Relaxed structures: P-43m Cu3VSe4(110) on R3c BiAlO3(11-20)

1 cell of Cu3VSe4(110) on 1 of BiAlO3(11-20), with [001] along [1-10-1]; the film is strained by −2.5% and −3.5% in the plane and +2.5% along its normal. The learned potential PET-MAD placed the film on the substrate, for up to three pairs of terminations. DFT then relaxed up to 6 Å on each side of the interface, with the rest of the substrate held and the rest of the film rigid, and the same atoms of each slab alone.

The interface (14 Al, 14 Bi, 18 Cu, 42 O, 24 Se and 6 V atoms), relaxed in r2SCAN+rVV10:
118
Lattice="5.3878 0 0 0.0728 7.5934 0 0 0 57.6" pbc="T T F"
O 2.088 2.393 6.798
O 1.519 5.845 6.979
Bi 0.89 3.89 7.587
O 3.318 0.109 7.653
Bi 0.171 0.002 8.036
Al 3.016 1.836 8.184
Al 2.897 6.042 8.234
O 2.832 4.226 8.499
O 4.528 1.928 9.178
O 4.516 6.167 9.301
O 1.698 6.447 9.507
O 1.822 1.906 9.552
O 0.555 4.067 10.495
Al 0.255 2.152 10.668
Bi 2.764 3.925 10.8
Al 0.34 5.932 10.752
Bi 2.682 0.223 10.937
O 0.401 0.295 11.103
O 4.4 2.397 12.044
O 1.914 5.855 11.991
O 1.726 2.326 12.143
O 4.619 5.865 12.27
O 3.153 0.262 13.245
Bi 0.063 0.044 13.459
Al 3.023 2.116 13.459
Bi 0.099 3.841 13.459
Al 3.06 5.913 13.459
O 3.189 4.058 13.672
O 4.582 2.068 14.647
O 1.712 6.168 14.732
O 1.888 2.068 14.946
O 4.406 6.168 14.861
O 0.495 4.058 15.92
Bi 2.757 0.044 16.134
Al 0.329 2.116 16.134
Bi 2.793 3.841 16.134
Al 0.366 5.913 16.134
O 0.459 0.262 16.348
O 1.925 5.865 17.323
O 4.37 2.372 17.407
O 1.676 2.372 17.537
O 4.619 5.865 17.621
O 3.153 0.262 18.596
Bi 0.063 0.044 18.81
Al 3.023 2.116 18.81
Bi 0.099 3.841 18.81
Al 3.06 5.913 18.81
O 3.189 4.058 19.024
O 1.698 6.231 20.038
O 4.537 2.051 20.065
O 1.839 2.013 20.259
O 4.404 6.179 20.259
O 0.521 4.06 21.169
Bi 2.689 0.154 21.324
Bi 2.801 3.902 21.436
Al 0.292 2.133 21.578
Al 0.322 5.896 21.596
O 0.493 0.253 21.836
O 1.967 5.765 22.55
O 1.761 2.545 22.831
O 4.448 2.43 22.949
O 4.626 5.564 23.139
O 3.077 0.243 23.909
Al 3.114 6.084 23.872
Al 2.861 1.971 24.156
Bi 0.167 3.565 24.496
Bi 0.662 7.39 24.724
O 1.296 1.756 25.236
O 2.087 5.769 25.25
O 3.61 3.114 25.28
Cu 3.08 4.404 26.652
Se 4.816 6.024 26.905
Se 2.107 0.372 28.7
Se 2.094 4.112 28.737
Cu 0.767 6.076 28.849
V 3.433 6.057 28.784
Cu 3.297 0.355 30.745
Se 4.758 6.036 30.737
Se 4.737 2.228 30.828
Cu 3.361 4.135 30.761
Se 2.043 0.319 32.76
Cu 0.692 2.247 32.76
V 3.396 2.238 32.76
Se 2.056 4.168 32.76
Se 4.727 2.233 34.701
Cu 3.309 0.347 34.776
Cu 3.346 4.144 34.763
Se 4.764 6.03 34.838
Se 2.02 0.372 36.779
Se 2.079 4.116 36.779
Cu 0.729 6.043 36.779
V 3.433 6.035 36.779
Se 4.764 6.03 38.719
Cu 3.31 0.347 38.782
Cu 3.346 4.143 38.795
Se 4.727 2.234 38.857
Se 2.043 0.319 40.797
Cu 0.692 2.247 40.798
V 3.396 2.238 40.798
Se 2.056 4.168 40.798
Se 4.727 2.233 42.738
Cu 3.309 0.347 42.814
Cu 3.346 4.144 42.801
Se 4.764 6.03 42.876
Se 2.02 0.372 44.817
Se 2.079 4.116 44.816
Cu 0.729 6.043 44.816
V 3.433 6.035 44.816
Se 4.758 6.027 46.749
Cu 3.325 0.364 46.81
Se 4.725 2.266 46.937
Cu 3.296 4.157 46.856
Se 2 0.261 48.783
V 3.363 2.27 48.845
Cu 0.675 2.246 48.912
Se 2.089 4.16 48.903
Cu 3.67 0.255 50.35
Se 4.655 2.255 50.823

The strained slab of P-43m Cu3VSe4(110) alone (18 Cu, 24 Se and 6 V atoms), relaxed in r2SCAN+rVV10:
48
Lattice="5.3878 0 0 0.0728 7.5934 0 0 0 38.4" pbc="T T F"
Se 4.721 6.044 7.178
Cu 3.614 4.098 7.568
Se 2.08 0.356 9.087
Cu 0.735 6.046 9.088
Se 2.057 4.059 9.236
V 3.433 6.054 9.157
Cu 3.292 0.355 11.129
Se 4.802 6.064 11.07
Se 4.743 2.232 11.238
Cu 3.399 4.175 11.196
Se 2.059 0.322 13.17
Cu 0.708 2.249 13.17
V 3.413 2.24 13.17
Se 2.072 4.171 13.17
Se 4.743 2.236 15.11
Cu 3.325 0.349 15.186
Cu 3.363 4.146 15.173
Se 4.78 6.033 15.248
Se 2.036 0.374 17.189
Se 2.095 4.118 17.189
Cu 0.745 6.046 17.189
V 3.449 6.037 17.189
Se 4.78 6.032 19.129
Cu 3.326 0.35 19.192
Cu 3.362 4.146 19.205
Se 4.744 2.236 19.267
Se 2.059 0.322 21.207
Cu 0.708 2.249 21.208
V 3.413 2.24 21.208
Se 2.072 4.171 21.208
Se 4.743 2.236 23.148
Cu 3.325 0.349 23.224
Cu 3.363 4.146 23.211
Se 4.78 6.033 23.286
Se 2.036 0.374 25.227
Se 2.095 4.118 25.226
Cu 0.745 6.046 25.226
V 3.449 6.037 25.226
Cu 3.341 0.367 27.22
Se 4.774 6.029 27.159
Se 4.742 2.268 27.347
Cu 3.312 4.159 27.266
Se 2.017 0.263 29.193
Cu 0.691 2.248 29.322
V 3.379 2.273 29.255
Se 2.106 4.162 29.313
Cu 3.686 0.258 30.76
Se 4.671 2.258 31.233

The interface (14 Al, 14 Bi, 18 Cu, 42 O, 24 Se and 6 V atoms), relaxed in r2SCAN+rVV10:
118
Lattice="5.3878 0 0 0.0728 7.5934 0 0 0 57.6" pbc="T T F"
O 4.176 2.322 6.941
O 4.414 5.783 7.105
Bi 5.238 3.905 7.838
Bi 5.234 0.099 8.016
O 3.051 0.223 8.004
Al 3.12 2.039 8.403
Al 3.126 5.962 8.443
O 3.176 4.07 8.549
O 4.565 1.868 9.482
O 1.669 6.189 9.461
O 1.837 2.037 9.658
O 4.433 6.305 9.668
O 0.485 4.061 10.67
Al 0.309 2.127 10.879
Al 0.368 5.93 10.884
Bi 2.72 0.138 10.972
Bi 2.724 3.9 10.968
O 0.496 0.266 11.216
O 1.932 5.84 12.091
O 4.388 2.368 12.203
O 1.702 2.361 12.288
O 4.619 5.865 12.398
O 3.153 0.262 13.373
Bi 0.063 0.044 13.586
Al 3.023 2.116 13.586
Bi 0.099 3.841 13.586
Al 3.06 5.913 13.586
O 3.189 4.058 13.8
O 4.582 2.068 14.775
O 1.712 6.168 14.86
O 4.406 6.168 14.989
O 1.888 2.068 15.074
O 0.495 4.058 16.048
Bi 2.757 0.044 16.262
Al 0.329 2.116 16.262
Bi 2.793 3.841 16.262
Al 0.366 5.913 16.262
O 0.459 0.262 16.476
O 4.37 2.372 17.535
O 1.925 5.865 17.451
O 1.676 2.372 17.665
O 4.619 5.865 17.749
O 3.153 0.262 18.724
Bi 0.063 0.044 18.938
Al 3.023 2.116 18.938
Bi 0.099 3.841 18.938
Al 3.06 5.913 18.938
O 3.189 4.058 19.152
O 4.602 2.079 20.079
O 1.748 6.119 20.225
O 4.401 6.151 20.344
O 1.902 2.096 20.433
O 0.49 4.074 21.441
Bi 2.724 3.953 21.535
Bi 2.661 0.065 21.579
Al 0.312 2.067 21.593
O 0.452 0.252 21.671
Al 0.288 5.981 21.705
O 4.336 2.412 22.766
O 1.845 5.912 22.821
O 1.569 2.3 23.06
O 4.595 5.776 23.175
O 3.122 0.272 24.147
Al 3.063 2.126 24.064
Al 3.052 5.852 24.115
Bi 5.385 3.784 24.159
O 3.08 4.007 24.297
O 4.364 2.116 25.393
Bi 4.768 0.058 25.596
O 3.328 6.082 25.882
Se 1.786 2.668 26.884
Cu 3.16 4.564 26.988
Se 4.384 0.55 28.578
V 3.126 2.54 28.738
Cu 0.418 2.417 28.781
Se 4.533 4.419 28.847
Cu 3.2 0.531 30.69
Se 1.806 2.43 30.691
Cu 3.18 4.343 30.789
Se 1.828 6.267 30.803
Se 4.453 0.589 32.736
Se 4.513 4.332 32.736
Cu 0.489 6.254 32.736
V 3.172 6.263 32.736
Cu 3.222 4.357 34.739
Se 1.842 6.268 34.677
Cu 3.187 0.561 34.752
Se 1.805 2.471 34.814
Se 4.476 0.536 36.755
Cu 0.452 2.458 36.755
V 3.136 2.466 36.755
Se 4.49 4.385 36.755
Se 1.805 2.471 38.695
Cu 3.186 0.56 38.758
Cu 3.223 4.357 38.771
Se 1.841 6.267 38.833
Se 4.453 0.589 40.774
Se 4.513 4.332 40.774
Cu 0.489 6.254 40.774
V 3.172 6.263 40.774
Se 1.842 6.268 42.714
Cu 3.187 0.561 42.79
Cu 3.222 4.357 42.777
Se 1.805 2.471 42.852
Se 4.476 0.536 44.793
Cu 0.452 2.458 44.793
V 3.136 2.466 44.793
Se 4.49 4.385 44.792
Se 1.81 2.474 46.725
Cu 3.171 0.543 46.787
Cu 3.273 4.344 46.832
Se 1.843 6.235 46.913
Se 4.496 0.647 48.759
V 3.206 6.231 48.821
Se 4.479 4.341 48.879
Cu 0.506 6.255 48.888
Cu 2.826 0.652 50.326
Se 1.914 6.246 50.799

The interface (14 Al, 14 Bi, 18 Cu, 42 O, 24 Se and 6 V atoms), relaxed in r2SCAN+rVV10:
118
Lattice="5.3878 0 0 0.0728 7.5934 0 0 0 57.6" pbc="T T F"
O 4.513 5.861 7.07
O 1.227 2.212 7.225
O 3.182 0.384 7.942
Bi 5.332 0.047 7.971
Bi 0.197 3.829 8.189
Al 2.711 2.104 8.264
O 3.005 3.985 8.285
Al 3.206 5.832 8.31
O 4.566 2.132 9.304
O 1.723 6.189 9.35
O 4.385 6.183 9.668
O 1.884 2.035 9.851
O 0.515 4.073 10.617
Bi 2.764 0.033 10.864
Al 0.294 2.102 10.855
Bi 2.787 3.825 10.935
Al 0.363 5.932 10.866
O 0.445 0.254 11.113
O 1.926 5.852 12.044
O 4.35 2.374 12.133
O 1.647 2.416 12.331
O 4.619 5.865 12.37
O 3.153 0.262 13.345
Bi 0.063 0.044 13.559
Al 3.023 2.116 13.559
Bi 0.099 3.841 13.559
Al 3.06 5.913 13.559
O 3.189 4.058 13.773
O 4.582 2.068 14.747
O 1.712 6.168 14.832
O 1.888 2.068 15.046
O 4.406 6.168 14.961
O 0.495 4.058 16.02
Bi 2.757 0.044 16.234
Al 0.329 2.116 16.234
Bi 2.793 3.841 16.234
Al 0.366 5.913 16.234
O 0.459 0.262 16.448
O 1.925 5.865 17.423
O 4.37 2.372 17.507
O 1.676 2.372 17.637
O 4.619 5.865 17.721
O 3.153 0.262 18.696
Bi 0.063 0.044 18.91
Al 3.023 2.116 18.91
Bi 0.099 3.841 18.91
Al 3.06 5.913 18.91
O 3.189 4.058 19.124
O 4.598 2.041 20.089
O 1.671 6.221 20.119
O 4.405 6.179 20.352
O 1.891 2.047 20.455
O 0.441 4.052 21.351
Bi 2.801 0.08 21.502
Al 0.296 2.151 21.645
Bi 2.823 3.816 21.626
Al 0.382 5.893 21.599
O 0.541 0.271 21.906
O 2.003 5.806 22.56
O 4.245 2.211 22.747
O 1.542 2.527 23.203
O 4.681 5.97 23.241
O 2.723 0.267 24.05
Al 3.124 2.104 24.131
Al 2.928 5.886 24.102
Bi 0.423 0.022 24.258
O 3.301 4.096 24.307
Bi 0.044 3.934 24.752
O 1.409 5.889 25.103
O 4.23 2.111 25.565
Se 3.94 6.282 26.656
Cu 4.759 0.869 26.868
Se 1.102 0.77 28.443
Se 1.161 4.463 28.442
Cu 2.539 6.377 28.541
V 5.272 6.374 28.524
Cu 5.262 0.7 30.491
Cu 5.317 4.478 30.467
Se 3.922 6.396 30.456
Se 3.879 2.607 30.554
Se 1.173 0.667 32.487
Cu 2.537 2.589 32.487
V 5.22 2.598 32.487
Se 1.186 4.517 32.487
Se 3.889 2.603 34.427
Cu 5.27 0.692 34.49
Cu 5.307 4.489 34.503
Se 3.926 6.399 34.565
Se 1.15 0.72 36.506
Se 1.209 4.464 36.506
Cu 2.573 6.386 36.506
V 5.257 6.395 36.506
Se 3.926 6.399 38.446
Cu 5.271 0.693 38.522
Cu 5.307 4.489 38.509
Se 3.889 2.602 38.584
Se 1.173 0.667 40.525
Cu 2.537 2.589 40.525
V 5.22 2.598 40.525
Se 1.186 4.517 40.524
Cu 5.27 0.692 42.527
Se 3.889 2.603 42.465
Cu 5.307 4.489 42.54
Se 3.926 6.399 42.602
Se 1.15 0.72 44.543
Se 1.209 4.464 44.543
Cu 2.573 6.386 44.543
V 5.257 6.395 44.543
Cu 5.292 4.471 46.537
Se 3.931 6.403 46.475
Cu 5.321 0.679 46.583
Se 3.891 2.57 46.664
Se 1.228 4.575 48.51
Se 1.14 0.676 48.629
Cu 2.554 2.59 48.639
V 5.254 2.566 48.572
Cu 4.946 4.581 50.077
Se 3.962 2.581 50.55
